Relaxed structures: Cmmm Nb5B6(010) on Pbcm TlF(100)

5 cells of Nb5B6(010) on 2 of TlF(100), with [10-2] along [01-1]; the film is strained by +3.8% and +0.1% in the plane and −0.7% along its normal. The learned potential PET-MAD placed the film on the substrate, for up to three pairs of terminations. DFT then relaxed up to 6 Å on each side of the interface, with the rest of the substrate held and the rest of the film rigid, and the same atoms of each slab alone.

The interface (60 B, 24 F, 50 Nb and 24 Tl atoms), relaxed in r2SCAN+rVV10:
158
Lattice="5.0438 5.3555 0 -5.0438 5.3555 0 0 0 51.84" pbc="T T F"
Tl 1.263 2.627 6.574
Tl -1.26 5.422 6.568
Tl 3.783 5.422 6.568
Tl 1.263 7.982 6.574
F -1.258 3.015 7.332
F -3.778 5.038 7.331
F 1.266 5.038 7.331
F -1.258 8.371 7.332
F 1.258 2.349 8.996
F -1.262 5.692 8.992
F 3.782 5.692 8.992
F 1.258 7.705 8.996
Tl -1.264 2.744 9.749
Tl -1.264 8.099 9.749
Tl -3.785 5.292 9.75
Tl 1.259 5.292 9.75
Tl 1.261 2.608 12.667
Tl -1.261 5.425 12.667
Tl 3.783 5.425 12.667
Tl 1.261 7.964 12.667
F -1.261 3.015 13.418
F -3.783 5.018 13.418
F 1.261 5.018 13.418
F -1.261 8.371 13.418
F 1.261 2.341 15.088
F -1.261 5.693 15.088
F 3.783 5.693 15.088
F 1.261 7.696 15.088
Tl -1.261 2.748 15.839
Tl -3.783 5.286 15.839
Tl 1.261 5.286 15.839
Tl -1.261 8.103 15.839
Tl 1.448 2.683 18.646
Tl -1.209 5.436 18.568
F 1.188 5.057 18.956
Tl 3.706 5.816 19.061
Tl 1.178 8.092 19.184
F -1.245 8.733 19.305
F -3.909 5.197 19.892
F -1.225 3.488 20.052
F -0.555 6.463 20.691
F 1.586 2.663 21.026
Tl -0.367 4.08 22.044
Tl -3.336 5.731 21.998
Tl 2.321 5.7 21.981
Tl -1.119 8.221 22.039
F 1.962 8.316 22.544
F -0.543 1.55 22.579
Nb 1.639 8.198 24.535
Nb -0.282 1.735 24.603
Nb 0.633 4.997 24.564
Nb -2.337 6.043 24.656
Nb -1.306 9.219 24.673
B 1.668 2.829 25.348
B -1.36 3.871 25.373
B -4.37 4.965 25.373
B 2.704 6.053 25.361
B -0.306 7.094 25.395
B 0.173 3.361 26.327
B -2.861 4.416 26.333
B 4.217 5.508 26.341
B 1.194 6.573 26.33
B -1.833 7.626 26.361
Nb -1.841 2.292 27.086
Nb 2.195 4.433 27.064
Nb -0.827 5.486 27.088
Nb -3.851 6.571 27.099
Nb 0.173 8.71 27.102
Nb 0.177 3.356 28.929
Nb -2.846 4.429 28.934
Nb 4.211 5.498 28.933
Nb 1.187 6.567 28.935
Nb -1.839 7.64 28.932
B -1.839 2.284 29.629
B 2.196 4.426 29.629
B -0.83 5.497 29.629
B -3.857 6.568 29.629
B 0.178 8.711 29.629
B -0.326 1.75 30.592
B 0.683 4.963 30.592
B -2.344 6.034 30.592
B 1.691 8.176 30.592
B -1.335 9.247 30.592
Nb 1.691 2.821 31.487
Nb -1.335 3.892 31.487
Nb -4.362 4.963 31.487
Nb 2.7 6.034 31.487
Nb -0.327 7.105 31.487
B -0.327 1.75 32.383
B 0.682 4.963 32.383
B -2.344 6.034 32.383
B 1.691 8.176 32.383
B -1.335 9.247 32.383
B -1.84 2.285 33.345
B 2.195 4.427 33.345
B -0.831 5.498 33.345
B -3.858 6.569 33.345
B 0.177 8.711 33.345
Nb 0.177 3.356 34.065
Nb -2.849 4.427 34.065
Nb 4.212 5.498 34.065
Nb 1.186 6.57 34.065
Nb -1.84 7.641 34.065
Nb -1.841 2.285 35.883
Nb 2.194 4.427 35.883
Nb -0.832 5.498 35.883
Nb -3.858 6.569 35.883
Nb 0.177 8.711 35.883
B 0.178 3.355 36.611
B -2.849 4.426 36.611
B 4.213 5.497 36.611
B 1.186 6.569 36.611
B -1.84 7.64 36.611
B 1.69 2.82 37.661
B -1.336 3.892 37.661
B -4.362 4.963 37.661
B 2.699 6.034 37.661
B -0.327 7.105 37.661
Nb -0.327 1.75 38.388
Nb 0.682 4.963 38.388
Nb -2.344 6.034 38.388
Nb 1.691 8.176 38.388
Nb -1.335 9.247 38.388
Nb 1.69 2.821 40.206
Nb -1.336 3.892 40.206
Nb -4.362 4.963 40.206
Nb 2.699 6.034 40.206
Nb -0.327 7.105 40.206
B -0.328 1.749 40.922
B 0.681 4.963 40.922
B -2.345 6.034 40.922
B 1.69 8.176 40.922
B -1.337 9.247 40.922
B -1.843 2.284 41.875
B 2.192 4.427 41.875
B -0.834 5.498 41.875
B -3.86 6.569 41.875
B 0.175 8.711 41.875
Nb 0.176 3.356 42.778
Nb -2.851 4.427 42.778
Nb 4.21 5.498 42.778
Nb 1.184 6.569 42.778
Nb -1.842 7.64 42.778
B -1.842 2.283 43.66
B 2.193 4.425 43.66
B -0.833 5.496 43.66
B -3.86 6.567 43.66
B 0.175 8.71 43.66
B -0.328 1.746 44.596
B 0.681 4.959 44.596
B -2.345 6.03 44.596
B 1.689 8.172 44.596
B -1.337 9.243 44.596
Nb 1.69 2.818 45.277
Nb -1.336 3.889 45.277
Nb -4.362 4.96 45.277
Nb 2.699 6.032 45.277
Nb -0.327 7.103 45.277

The strained slab of Cmmm Nb5B6(010) alone (60 B and 50 Nb atoms), relaxed in r2SCAN+rVV10:
110
Lattice="5.0438 5.3555 0 -5.0438 5.3555 0 0 0 34.56" pbc="T T F"
Nb -0.329 1.734 6.96
Nb 0.68 4.947 6.96
Nb -2.347 6.019 6.96
Nb 1.688 8.16 6.96
Nb -1.339 9.231 6.96
B 1.688 2.805 7.673
B -1.338 3.876 7.672
B -4.364 4.947 7.672
B 2.697 6.018 7.673
B -0.329 7.089 7.673
B -2.85 4.412 8.65
B 0.176 3.341 8.651
B 4.211 5.482 8.65
B 1.185 6.554 8.651
B -1.842 7.625 8.651
Nb -1.841 2.269 9.386
Nb 2.193 4.411 9.386
Nb -0.833 5.482 9.386
Nb -3.859 6.553 9.386
Nb 0.176 8.696 9.386
Nb 0.176 3.341 11.241
Nb -2.851 4.412 11.241
Nb 4.211 5.483 11.241
Nb 1.184 6.554 11.241
Nb -1.842 7.625 11.241
B -1.842 2.269 11.933
B 2.193 4.412 11.933
B -0.833 5.483 11.933
B -3.859 6.554 11.933
B 0.176 8.696 11.933
B -0.329 1.735 12.896
B 0.68 4.948 12.896
B -2.346 6.019 12.896
B 1.689 8.162 12.896
B -1.337 9.233 12.896
Nb 1.689 2.806 13.791
Nb -1.338 3.877 13.791
Nb -4.364 4.948 13.791
Nb 2.697 6.019 13.791
Nb -0.329 7.09 13.791
B -0.329 1.735 14.687
B 0.68 4.948 14.687
B -2.346 6.019 14.687
B 1.689 8.161 14.687
B -1.338 9.233 14.687
B -1.842 2.27 15.65
B 2.193 4.412 15.65
B -0.834 5.483 15.65
B -3.86 6.554 15.65
B 0.175 8.697 15.65
Nb 0.175 3.342 16.369
Nb -2.851 4.413 16.369
Nb 4.21 5.484 16.369
Nb 1.184 6.555 16.369
Nb -1.843 7.626 16.369
Nb -1.843 2.27 18.187
Nb 2.192 4.412 18.187
Nb -0.834 5.484 18.187
Nb -3.86 6.555 18.187
Nb 0.175 8.697 18.187
B 0.175 3.341 18.915
B -2.851 4.412 18.915
B 4.21 5.483 18.915
B 1.184 6.554 18.915
B -1.842 7.625 18.915
B 1.688 2.806 19.966
B -1.338 3.877 19.966
B -4.364 4.948 19.966
B 2.697 6.019 19.966
B -0.329 7.09 19.966
Nb -0.329 1.735 20.692
Nb 0.68 4.948 20.692
Nb -2.346 6.019 20.692
Nb 1.688 8.161 20.692
Nb -1.338 9.233 20.692
Nb 1.688 2.806 22.511
Nb -1.338 3.877 22.511
Nb -4.364 4.948 22.511
Nb 2.697 6.019 22.511
Nb -0.329 7.09 22.511
B -0.33 1.735 23.226
B 0.679 4.948 23.226
B -2.348 6.019 23.226
B 1.687 8.161 23.226
B -1.339 9.232 23.226
B -1.845 2.27 24.18
B 2.19 4.412 24.18
B -0.836 5.483 24.18
B -3.863 6.554 24.18
B 0.172 8.696 24.18
Nb 0.173 3.341 25.082
Nb -2.853 4.412 25.082
Nb 4.208 5.483 25.082
Nb 1.182 6.554 25.082
Nb -1.844 7.626 25.082
B -1.845 2.268 25.965
B 2.191 4.411 25.965
B -0.836 5.482 25.965
B -3.862 6.553 25.965
B 0.173 8.695 25.965
B -0.33 1.731 26.9
B 0.678 4.944 26.9
B -2.348 6.015 26.9
B 1.687 8.158 26.9
B -1.339 9.229 26.9
Nb 1.688 2.804 27.581
Nb -1.338 3.875 27.581
Nb -4.364 4.946 27.581
Nb 2.697 6.017 27.581
Nb -0.329 7.088 27.581

The interface (60 B, 24 F, 50 Nb and 24 Tl atoms), relaxed in r2SCAN+rVV10:
158
Lattice="5.0438 5.3555 0 -5.0438 5.3555 0 0 0 51.84" pbc="T T F"
Tl 1.263 2.627 6.6
Tl -1.26 5.422 6.594
Tl 3.783 5.422 6.594
Tl 1.263 7.982 6.6
F -1.258 3.015 7.357
F -3.778 5.038 7.357
F 1.266 5.038 7.357
F -1.258 8.371 7.357
F 1.258 2.349 9.022
F -1.262 5.692 9.018
F 3.782 5.692 9.018
F 1.258 7.705 9.022
Tl -1.264 2.744 9.775
Tl -3.785 5.292 9.776
Tl 1.259 5.292 9.776
Tl -1.264 8.099 9.775
Tl 1.261 2.608 12.693
Tl -1.261 5.425 12.693
Tl 3.783 5.425 12.693
Tl 1.261 7.964 12.693
F -1.261 3.015 13.444
F -3.783 5.018 13.444
F 1.261 5.018 13.444
F -1.261 8.371 13.444
F 1.261 2.341 15.114
F -1.261 5.693 15.114
F 3.783 5.693 15.114
F 1.261 7.696 15.114
Tl -1.261 2.748 15.865
Tl -3.783 5.286 15.865
Tl 1.261 5.286 15.865
Tl -1.261 8.103 15.865
Tl -1.301 5.454 18.637
Tl 1.254 7.911 18.6
Tl 3.719 5.382 18.767
F -3.968 4.888 19.034
Tl 1.247 2.518 19.12
F -1.469 3.221 19.447
F 0.874 4.91 19.968
F -1.302 8.663 19.996
F -0.38 1.188 20.698
F -2.29 6.203 20.706
F 1.395 7.699 20.93
Tl -1.421 2.932 21.899
Tl -3.884 5.225 22.016
Tl 1.448 5.417 22.113
Tl -0.911 7.835 22.092
F 1.378 2.568 22.544
Nb 1.433 2.482 24.586
Nb -1.612 3.559 24.686
Nb 2.445 5.738 24.679
Nb -0.557 6.771 24.676
Nb 0.429 9.959 24.676
B -0.564 1.426 25.366
B 0.43 4.605 25.376
B -2.603 5.722 25.362
B 1.434 7.851 25.384
B -1.614 8.906 25.372
B 1.937 4.099 26.259
B -1.091 5.161 26.268
B -4.113 6.231 26.262
B 2.952 7.319 26.281
B -0.082 8.377 26.277
Nb -0.077 3.025 27.207
Nb -3.106 4.102 27.212
Nb 3.955 5.17 27.198
Nb 0.929 6.237 27.213
Nb -2.097 7.301 27.208
B 1.938 4.093 28.093
B -1.089 5.169 28.096
B -4.114 6.24 28.095
B 2.948 7.307 28.101
B -0.081 8.382 28.098
B -0.583 1.418 29.057
B 0.426 4.629 29.054
B -2.604 5.703 29.057
B 1.433 7.845 29.056
B -1.594 8.916 29.054
Nb 1.434 2.489 29.766
Nb -1.593 3.56 29.766
Nb 2.442 5.702 29.766
Nb -0.584 6.773 29.766
Nb 0.425 9.986 29.766
Nb -0.584 1.417 31.584
Nb 0.424 4.63 31.584
Nb -2.602 5.702 31.584
Nb 1.433 7.844 31.584
Nb -1.593 8.915 31.584
B 1.434 2.488 32.312
B -1.592 3.559 32.312
B 2.443 5.701 32.312
B -0.584 6.772 32.312
B 0.425 9.985 32.312
B -0.08 3.024 33.362
B -3.106 4.095 33.362
B 3.955 5.166 33.362
B 0.929 6.237 33.362
B -2.097 7.308 33.362
Nb 1.938 4.095 34.089
Nb -1.088 5.166 34.089
Nb -4.114 6.237 34.089
Nb 2.947 7.309 34.089
Nb -0.079 8.38 34.089
Nb -0.08 3.024 35.907
Nb -3.106 4.095 35.907
Nb 3.955 5.166 35.907
Nb 0.929 6.238 35.907
Nb -2.097 7.309 35.907
B 1.939 4.094 36.627
B -1.088 5.165 36.627
B -4.114 6.236 36.627
B 2.948 7.307 36.627
B -0.079 8.379 36.627
B -0.583 1.418 37.59
B 0.426 4.631 37.59
B -2.601 5.702 37.59
B 1.434 7.844 37.59
B -1.592 8.915 37.59
Nb 1.434 2.489 38.485
Nb -1.592 3.56 38.485
Nb 2.443 5.702 38.485
Nb -0.584 6.773 38.485
Nb 0.425 9.986 38.485
B -0.584 1.417 39.381
B 0.425 4.631 39.381
B -2.601 5.702 39.381
B 1.434 7.844 39.381
B -1.592 8.915 39.381
B 1.938 4.095 40.343
B -1.088 5.166 40.343
B -4.114 6.237 40.343
B 2.947 7.308 40.343
B -0.079 8.379 40.343
Nb -0.08 3.025 41.048
Nb -3.106 4.096 41.048
Nb 3.955 5.167 41.048
Nb 0.929 6.238 41.048
Nb -2.097 7.309 41.048
Nb 1.939 4.092 42.876
Nb -1.088 5.163 42.876
Nb -4.114 6.234 42.876
Nb 2.947 7.305 42.876
Nb -0.079 8.376 42.876
B -0.08 3.022 43.606
B -3.107 4.093 43.606
B 3.955 5.164 43.606
B 0.928 6.235 43.606
B -2.098 7.307 43.606
B 1.432 2.484 44.596
B -1.594 3.556 44.596
B 2.441 5.698 44.596
B -0.586 6.769 44.596
B 0.423 9.982 44.596
Nb -0.585 1.415 45.298
Nb 0.424 4.629 45.298
Nb -2.602 5.7 45.298
Nb 1.432 7.842 45.298
Nb -1.594 8.913 45.298

The strained slab of Cmmm Nb5B6(010) alone (60 B and 50 Nb atoms), relaxed in r2SCAN+rVV10:
110
Lattice="5.0438 5.3555 0 -5.0438 5.3555 0 0 0 34.56" pbc="T T F"
Nb 1.401 2.511 6.979
Nb -1.625 3.582 6.979
Nb 2.41 5.725 6.979
Nb -0.617 6.796 6.979
Nb 0.392 10.009 6.979
B -0.617 1.44 7.644
B 0.392 4.653 7.644
B -2.634 5.724 7.644
B 1.401 7.867 7.644
B -1.625 8.938 7.644
B 1.905 4.118 8.55
B -1.121 5.189 8.55
B -4.147 6.26 8.55
B 2.914 7.331 8.55
B -0.112 8.402 8.55
Nb -0.113 3.047 9.491
Nb -3.139 4.118 9.491
Nb 3.922 5.189 9.491
Nb 0.896 6.26 9.491
Nb -2.13 7.331 9.491
B 1.905 4.118 10.383
B -1.121 5.189 10.383
B -4.147 6.26 10.383
B 2.914 7.331 10.383
B -0.113 8.402 10.383
B -0.617 1.44 11.337
B 0.392 4.653 11.337
B -2.634 5.725 11.337
B 1.401 7.867 11.337
B -1.626 8.938 11.337
Nb 1.401 2.511 12.049
Nb -1.625 3.582 12.049
Nb 2.409 5.725 12.049
Nb -0.617 6.796 12.049
Nb 0.392 10.009 12.049
Nb -0.617 1.44 13.867
Nb 0.392 4.653 13.867
Nb -2.635 5.724 13.867
Nb 1.4 7.866 13.867
Nb -1.626 8.937 13.867
B 1.401 2.51 14.595
B -1.625 3.581 14.595
B 2.41 5.723 14.595
B -0.616 6.795 14.595
B 0.392 10.008 14.595
B -0.112 3.046 15.646
B -3.139 4.117 15.646
B 3.923 5.189 15.646
B 0.896 6.26 15.646
B -2.13 7.331 15.646
Nb 1.905 4.118 16.373
Nb -1.121 5.189 16.373
Nb -4.147 6.26 16.373
Nb 2.914 7.331 16.373
Nb -0.112 8.402 16.373
Nb -0.112 3.047 18.191
Nb -3.139 4.118 18.191
Nb 3.923 5.189 18.191
Nb 0.896 6.26 18.191
Nb -2.13 7.331 18.191
B 1.906 4.117 18.91
B -1.12 5.188 18.91
B -4.146 6.259 18.91
B 2.915 7.33 18.91
B -0.111 8.401 18.91
B -0.616 1.44 19.874
B 0.393 4.653 19.874
B -2.633 5.724 19.874
B 1.402 7.867 19.874
B -1.625 8.938 19.874
Nb 1.401 2.511 20.769
Nb -1.625 3.582 20.769
Nb 2.41 5.724 20.769
Nb -0.616 6.796 20.769
Nb 0.393 10.009 20.769
B -0.616 1.44 21.665
B 0.393 4.653 21.665
B -2.634 5.724 21.665
B 1.401 7.867 21.665
B -1.625 8.938 21.665
B 1.905 4.117 22.627
B -1.121 5.188 22.627
B -4.147 6.259 22.627
B 2.914 7.33 22.627
B -0.112 8.402 22.627
Nb -0.112 3.048 23.332
Nb -3.139 4.119 23.332
Nb 3.923 5.19 23.332
Nb 0.896 6.261 23.332
Nb -2.13 7.332 23.332
Nb 1.906 4.114 25.16
Nb -1.121 5.186 25.16
Nb -4.147 6.257 25.16
Nb 2.914 7.328 25.16
Nb -0.112 8.399 25.16
B -0.113 3.045 25.889
B -3.139 4.116 25.889
B 3.922 5.187 25.889
B 0.896 6.258 25.889
B -2.131 7.329 25.889
B 1.399 2.507 26.88
B -1.627 3.578 26.88
B 2.408 5.72 26.88
B -0.618 6.791 26.88
B 0.39 10.005 26.88
Nb -0.618 1.438 27.582
Nb 0.391 4.651 27.582
Nb -2.635 5.722 27.582
Nb 1.4 7.864 27.582
Nb -1.627 8.936 27.582
